Relaxed point defects in BeTe (P63mc)

Each is one defect in a periodic cell, named by the atoms that it adds and removes. Nearby atoms may have rearranged, and its site needn't be the most stable one. Unless it was free, the lattice is the bulk crystal's, which may come from another functional.

One interstitial H atom (Be24HTe24, charge +1), loosely relaxed in r2SCAN+rVV10:
49
Lattice="7.9429 0 -6.5602 -3.9715 6.8788 -6.5602 3.9715 6.8788 6.5602" pbc="T T T"
H 4.863 7.971 -10.534
Te 3.938 4.573 -7.4
Te 1.941 8.01 -7.403
Te 5.932 8.009 -7.376
Be 1.951 5.714 -6.577
Be 5.925 5.699 -6.575
Be 3.922 9.162 -6.58
Be 7.927 9.166 -6.565
Te 7.691 2.394 -4.225
Te 3.908 2.294 -4.132
Te -1.971 5.675 -4.134
Te 1.994 5.74 -4.133
Te 5.97 5.692 -4.127
Te 0.024 9.193 -4.135
Te 3.979 9.165 -4.135
Te 7.932 9.171 -4.126
Te 5.959 12.611 -4.128
Be 5.823 1.11 -3.268
Be 0.055 4.563 -3.294
Be 3.964 4.58 -3.288
Be 2.008 8.023 -3.288
Be 5.962 8.018 -3.291
Be 3.972 11.459 -3.297
Be 7.928 11.454 -3.274
Be 8.004 4.675 -3.228
Be -1.687 7.877 -3.166
Te -0.024 4.594 -0.863
Te 5.915 8.008 -0.852
Te 9.863 8.002 -0.871
Te 3.945 11.45 -0.854
Te 1.942 1.137 -0.824
Te 3.944 4.574 -0.846
Te 7.92 4.579 -0.822
Te 1.956 8.016 -0.846
Te -0.027 11.453 -0.839
Be -0.076 2.291 -0.137
Be 3.931 2.286 -0.025
Be 1.966 5.723 -0.022
Be 5.919 5.725 -0.01
Be 9.91 5.722 -0.011
Be 3.938 9.16 -0.022
Be 7.889 9.154 -0.025
Be 1.962 12.593 -0.035
Te 2.011 5.739 2.424
Te 5.957 5.731 2.438
Te 3.958 9.174 2.426
Be 3.984 4.602 3.285
Be 1.974 8.034 3.251
Be 5.922 8.012 3.279

One interstitial H atom (Be24HTe24, charge -1), loosely relaxed in r2SCAN+rVV10:
49
Lattice="7.9429 0 -6.5602 -3.9715 6.8788 -6.5602 3.9715 6.8788 6.5602" pbc="T T T"
H 4.115 6.972 -12.317
Be 4.019 4.636 -9.812
Be 2.043 8.025 -9.816
Be 6 8.06 -9.763
Te 4.008 4.608 -7.378
Te 2.027 8.006 -7.371
Te 6.008 8.06 -7.343
Be 4.009 2.316 -6.571
Be 1.971 5.683 -6.577
Be 6.025 5.746 -6.588
Be 0.081 9.216 -6.544
Be 3.995 9.155 -6.547
Be 8.026 1.429 -6.28
Be -2.709 6.25 -6.263
Te 4.046 2.321 -4.126
Te 2.03 5.758 -4.117
Te 6.008 5.76 -4.122
Te 0.043 9.193 -4.102
Te 4.022 9.199 -4.103
Te 7.999 9.219 -4.102
Te 5.979 12.613 -4.122
Te 7.994 2.322 -4.044
Te -1.931 5.781 -4.039
Be 2.042 1.174 -3.342
Be 4.019 4.62 -3.285
Be 7.989 4.63 -3.295
Be 2.04 8.049 -3.275
Be 6.014 8.05 -3.281
Be 0.064 4.621 -3.24
Be 4.033 11.475 -3.212
Te 2.136 1.23 -0.928
Te 9.899 7.972 -0.866
Te -0.059 11.465 -0.856
Te 7.885 4.549 -0.846
Te 0.005 4.571 -0.828
Te 3.987 4.624 -0.836
Te 2.028 8.048 -0.834
Te 5.996 8.036 -0.836
Te 3.964 11.475 -0.815
Be 1.944 5.737 -0.047
Be 9.84 5.679 -0.035
Be 5.957 5.752 -0.001
Be 0.056 9.196 0.016
Be 4.019 9.22 -0.031
Te 6.004 5.747 2.444
Te 2.029 5.764 2.418
Te 4.026 9.203 2.43
Be 4.01 4.62 3.267
Be 2.047 8.05 3.257

One interstitial H atom (Be24HTe24, atomic moments summing to 0.6 μB), loosely relaxed in r2SCAN+rVV10:
49
Lattice="7.9429 0 -6.5602 -3.9715 6.8788 -6.5602 3.9715 6.8788 6.5602" pbc="T T T"
H 5.166 8.469 -10.242
Be 3.977 4.584 -9.842
Te 3.958 4.557 -7.398
Te 1.952 7.993 -7.425
Te 5.971 7.988 -7.373
Be 7.845 2.297 -6.65
Be 1.964 5.701 -6.587
Be 5.938 5.708 -6.555
Be -0.024 9.14 -6.572
Be 3.951 9.142 -6.623
Be 7.937 9.141 -6.558
Te 7.533 2.5 -4.283
Te 3.989 9.185 -4.163
Te 3.862 2.269 -4.116
Te -1.956 5.652 -4.135
Te 1.983 5.723 -4.14
Te 5.9 5.79 -4.113
Te 0.083 9.159 -4.132
Te 7.939 9.172 -4.12
Te 5.957 12.609 -4.139
Be 5.839 1.126 -3.299
Be 0.018 4.533 -3.324
Be 3.951 4.57 -3.295
Be 7.881 4.658 -3.296
Be 2.043 8.019 -3.304
Be 9.898 7.988 -3.321
Be 5.943 8.065 -3.298
Be -0.003 11.438 -3.285
Be 3.972 11.463 -3.308
Be -1.648 7.819 -3.18
Te -0.031 4.58 -0.89
Te 7.912 4.562 -0.861
Te 1.976 7.996 -0.852
Te 5.917 7.998 -0.854
Te 9.862 7.988 -0.887
Te 3.945 11.441 -0.858
Te 1.933 1.129 -0.799
Te 3.944 4.556 -0.847
Te -0.029 11.432 -0.841
Be 1.956 5.698 -0.026
Be 5.926 5.706 -0.012
Be 9.898 5.707 -0.026
Be 3.945 9.146 -0.015
Be 7.891 9.137 -0.013
Be 1.959 12.581 -0.014
Te 1.97 5.688 2.419
Te 5.942 5.719 2.44
Te 3.94 9.125 2.431
Be 5.89 7.992 3.302
